Relaxed point defects in WTi3C4 (R-3m)

Each is one defect in a periodic cell, named by the atoms that it adds and removes. Nearby atoms may have rearranged, and its site needn't be the most stable one. Unless it was free, the lattice is the bulk crystal's, which may come from another functional.

Cu in place of one Ti atom (C56CuTi41W14), relaxed in r2SCAN:
112
Lattice="1.5196 7.8961 0 -7.598 -2.632 0 9.1177 14.0375 20.2332" pbc="T T T"
C -3.05 0.017 0.007
C -1.497 2.637 0.008
C -3.037 5.266 -0.002
C 1.516 7.879 0.007
Cu -6.074 1.758 1.028
Ti -4.579 -0.851 1.275
Ti -3.07 1.753 1.278
Ti 0.016 1.787 1.281
Ti -4.567 4.355 1.273
Ti -1.483 4.393 1.276
Ti 0.021 6.993 1.28
C -4.563 0.88 2.547
C -1.518 0.878 2.536
C -3.046 3.506 2.527
C 0.004 3.512 2.549
C -1.511 6.137 2.527
C 1.521 6.136 2.547
C -4.556 6.151 2.527
W -4.564 2.633 3.808
W -1.536 2.627 3.828
W 1.524 2.637 3.809
W -3.038 5.264 3.813
W 0.003 5.259 3.808
W -1.506 7.885 3.827
W 1.525 7.913 3.827
C -3.048 3.508 5.093
C -0.005 3.507 5.087
C -1.512 6.135 5.092
C 1.521 6.148 5.086
C -3.033 8.77 5.086
C 0.001 8.774 5.098
C 3.043 8.783 5.092
Ti -1.518 4.388 6.347
Ti 1.521 4.387 6.34
Ti -3.038 7.018 6.348
Ti 0.002 7.019 6.35
Ti 3.042 7.019 6.348
Ti -1.519 9.651 6.349
Ti 1.52 9.652 6.35
C -3.038 5.265 7.603
C 0.002 5.264 7.603
C 3.04 5.265 7.603
C -1.518 7.897 7.605
C 1.521 7.896 7.606
C 0.002 10.529 7.605
C 3.041 10.529 7.603
Ti -1.518 6.142 8.862
Ti 1.521 6.142 8.86
Ti 0.002 8.774 8.863
Ti 3.041 8.775 8.862
Ti -1.518 11.406 8.862
Ti 1.522 11.407 8.861
Ti 4.56 11.406 8.86
C 0.002 7.02 10.118
C 3.041 7.02 10.118
C -1.518 9.652 10.118
C 1.522 9.652 10.118
C 4.561 9.652 10.118
C 0.002 12.284 10.118
C 3.041 12.284 10.118
Ti -1.518 7.897 11.373
Ti 1.522 7.897 11.374
Ti 4.561 7.897 11.373
Ti 0.002 10.529 11.373
Ti 3.041 10.529 11.372
Ti 1.522 13.161 11.373
Ti 4.561 13.161 11.372
C 0.002 8.775 12.633
C 3.042 8.775 12.633
C 1.522 11.407 12.632
C 4.561 11.407 12.632
C 0.002 14.039 12.632
C 3.042 14.039 12.633
C 6.081 14.039 12.632
Ti 1.522 9.652 13.891
Ti 4.562 9.653 13.889
Ti 0.003 12.284 13.888
Ti 3.042 12.284 13.888
Ti 6.081 12.285 13.889
Ti 1.522 14.917 13.89
Ti 4.561 14.917 13.89
C 0.003 10.53 15.146
C 3.042 10.529 15.146
C 6.082 10.53 15.146
C 1.522 13.161 15.146
C 4.562 13.163 15.146
C 3.043 15.794 15.148
C 6.082 15.795 15.146
W 1.524 11.408 16.421
W 4.562 11.408 16.417
W 3.041 14.04 16.423
W 6.081 14.04 16.421
W 1.524 16.673 16.423
W 4.563 16.67 16.422
W 7.602 16.672 16.421
C 1.521 13.159 17.711
C 4.564 13.161 17.709
C 7.599 13.166 17.71
C 3.042 15.794 17.717
C 6.086 15.795 17.71
C 4.563 18.429 17.708
C 7.599 18.426 17.708
Ti 3.043 12.277 18.982
Ti 4.56 14.923 18.987
Ti 7.602 14.917 18.983
Ti 3.039 17.544 18.988
Ti 9.127 17.549 18.989
Ti 6.087 17.554 18.981
Ti 7.594 20.184 18.981
C 3.042 13.991 20.197
C 4.606 16.697 20.195
C 9.079 19.328 20.196

Cu in place of one W atom (C56CuTi42W13), relaxed in r2SCAN:
112
Lattice="1.5196 7.8961 0 -7.598 -2.632 0 9.1177 14.0375 20.2332" pbc="T T T"
C -6.074 -0.003 0
C -1.525 2.637 0.002
C -3.034 5.271 0.002
C 0.002 5.26 0.003
C 1.518 7.901 0.021
Ti -4.544 -0.867 1.238
Ti -6.085 1.738 1.233
Ti -3.057 1.772 1.245
Ti -1.514 4.392 1.248
Ti -0.024 1.739 1.307
Ti -4.569 4.397 1.301
Ti 0.006 7.051 1.305
C -4.558 0.874 2.485
C -1.562 0.904 2.502
C -3.047 3.515 2.518
C 0.005 3.492 2.52
C -1.496 6.15 2.518
C 1.534 6.094 2.528
C -4.506 6.154 2.528
W -4.549 2.58 3.805
W -1.532 2.631 3.812
W 1.547 2.652 3.809
W 0.003 5.231 3.81
W -2.986 5.277 3.807
Cu 1.83 7.72 3.791
W -1.521 7.908 3.808
C -3.047 3.514 5.082
C 0.004 3.495 5.086
C 1.531 6.103 5.066
C -1.499 6.15 5.088
C -3.039 8.771 5.111
C -0.044 8.803 5.095
C 3.085 8.785 5.066
Ti 3.025 7.03 6.31
Ti 0.001 7.052 6.313
Ti 1.495 9.64 6.313
Ti -1.516 4.394 6.372
Ti 1.511 4.372 6.384
Ti -3.027 7.029 6.379
Ti -1.539 9.67 6.375
C -3.036 5.275 7.597
C 0.002 5.261 7.597
C 3.027 5.27 7.607
C -1.52 7.9 7.601
C 1.516 7.903 7.578
C -0.009 10.535 7.599
C 3.041 10.527 7.598
Ti -1.521 6.148 8.863
Ti 1.513 6.151 8.854
Ti 0.002 8.778 8.858
Ti 3.034 8.774 8.853
Ti -1.526 11.411 8.86
Ti 1.515 11.407 8.866
Ti 4.556 11.412 8.872
C -0.002 7.025 10.113
C 3.035 7.025 10.113
C -1.522 9.656 10.119
C 1.517 9.654 10.112
C 4.557 9.654 10.119
C -0.002 12.287 10.118
C 3.035 12.286 10.119
Ti -1.521 7.899 11.368
Ti 1.518 7.898 11.368
Ti 4.557 7.9 11.366
Ti -0.003 10.531 11.368
Ti 3.038 10.531 11.367
Ti 1.518 13.163 11.367
Ti 4.557 13.164 11.368
C -0.002 8.777 12.635
C 3.037 8.777 12.635
C 1.518 11.409 12.637
C 4.556 11.409 12.637
C -0.002 14.041 12.637
C 3.037 14.042 12.635
C 6.077 14.041 12.635
Ti 1.518 9.653 13.885
Ti 4.558 9.653 13.886
Ti -0.001 12.285 13.885
Ti 3.038 12.284 13.887
Ti 6.077 12.285 13.886
Ti 1.519 14.916 13.885
Ti 4.559 14.918 13.885
C -0.001 10.531 15.152
C 3.038 10.532 15.152
C 6.077 10.532 15.152
C 1.518 13.163 15.152
C 4.558 13.163 15.152
C 3.038 15.795 15.151
C 6.077 15.796 15.151
W 1.519 11.408 16.435
W 4.557 11.408 16.435
W 3.038 14.041 16.432
W 6.077 14.042 16.431
W 1.518 16.674 16.434
W 4.557 16.673 16.433
W 7.598 16.674 16.435
C 1.519 13.163 17.72
C 4.556 13.162 17.715
C 7.596 13.166 17.719
C 3.036 15.798 17.715
C 6.078 15.796 17.716
C 4.555 18.428 17.72
C 7.597 18.429 17.717
Ti 3.039 12.284 18.979
Ti 4.56 14.92 18.959
Ti 7.6 14.919 18.975
Ti 9.117 17.544 18.968
Ti 3.037 17.553 18.977
Ti 6.074 17.553 18.973
Ti 7.602 20.184 18.97
C 6.081 14.042 20.229
C 4.548 16.675 20.224

Cu in place of one C atom (C55CuTi42W14), relaxed in r2SCAN:
112
Lattice="1.5196 7.8961 0 -7.598 -2.632 0 9.1177 14.0375 20.2332" pbc="T T T"
Ti -4.555 -0.878 1.245
Ti -6.078 1.755 1.244
Ti -3.037 1.758 1.244
Ti 0.003 1.755 1.246
Ti -4.558 4.387 1.246
Ti -1.517 4.388 1.248
Ti 0.003 7.022 1.245
C -4.556 0.879 2.496
C -1.52 0.879 2.496
C -3.041 3.51 2.495
C 0.005 3.507 2.495
C -4.555 6.145 2.496
C -1.515 6.146 2.495
C 1.523 6.14 2.496
W -4.562 2.626 3.776
W -1.518 2.629 3.771
W 1.531 2.632 3.776
W -3.041 5.268 3.771
W 0.007 5.267 3.771
W -1.52 7.906 3.776
W 1.522 7.897 3.788
C -3.019 3.499 5.05
C 0.003 3.532 5.05
C -1.536 6.133 5.05
C 1.522 6.144 5.069
C -3.037 8.775 5.072
C 0.003 8.774 5.069
C 3.041 8.774 5.069
Ti -0.134 6.943 6.216
Ti 3.177 6.941 6.216
Ti 1.523 9.809 6.216
Ti -1.517 4.388 6.369
Ti 1.551 4.435 6.368
Ti -3.092 7.022 6.367
Ti -1.491 9.603 6.368
C -3.043 5.26 7.594
C 0.001 5.274 7.594
C 3.032 5.268 7.597
C -1.51 7.904 7.597
Cu 1.522 7.897 7.62
C 0.01 10.527 7.594
C 3.043 10.52 7.597
Ti -1.468 6.145 8.867
Ti -1.544 11.449 8.867
Ti 1.499 11.363 8.867
Ti 4.561 11.407 8.874
Ti 1.524 5.986 8.992
Ti -0.135 8.851 8.992
Ti 3.176 8.855 8.992
C 0.004 7.021 10.129
C 3.04 7.021 10.129
C -1.529 9.657 10.148
C 1.521 9.65 10.129
C 4.571 9.66 10.148
C 0.002 12.284 10.136
C 3.043 12.271 10.148
Ti -1.514 7.9 11.418
Ti 1.522 7.898 11.37
Ti 4.578 7.889 11.398
Ti 0 10.549 11.398
Ti 3.042 10.525 11.418
Ti 1.506 13.15 11.398
Ti 4.557 13.163 11.418
C 0.001 8.774 12.66
C 3.041 8.776 12.66
C 1.522 11.404 12.652
C 4.561 11.407 12.656
C 0.004 14.04 12.653
C 3.043 14.038 12.66
C 6.078 14.04 12.652
Ti 1.521 9.648 13.89
Ti 4.559 9.65 13.901
Ti 0.002 12.284 13.903
Ti 3.041 12.287 13.901
Ti 6.083 12.284 13.901
Ti 1.525 14.918 13.891
Ti 4.558 14.919 13.891
C 0.002 10.53 15.161
C 3.042 10.529 15.162
C 6.081 10.53 15.162
C 1.522 13.162 15.161
C 4.56 13.161 15.162
C 3.041 15.794 15.161
C 6.081 15.793 15.16
W 1.522 11.407 16.438
W 4.561 11.407 16.442
W 3.041 14.039 16.438
W 6.08 14.039 16.437
W 1.522 16.671 16.438
W 4.561 16.671 16.438
W 7.6 16.671 16.437
C 1.522 13.161 17.717
C 4.561 13.162 17.718
C 7.6 13.162 17.717
C 3.041 15.793 17.717
C 6.081 15.794 17.717
C 4.561 18.425 17.718
C 7.6 18.426 17.718
Ti 3.042 12.284 18.959
Ti 4.561 14.916 18.959
Ti 7.6 14.916 18.958
Ti 3.041 17.548 18.958
Ti 6.081 17.548 18.96
Ti 9.119 17.548 18.959
Ti 7.601 20.18 18.96
C 1.522 11.407 20.224
C 3.041 14.039 20.223
C 6.081 14.039 20.223
C 4.561 16.671 20.223
C 7.601 16.671 20.224
C 6.08 19.303 20.224
C 9.12 19.303 20.224
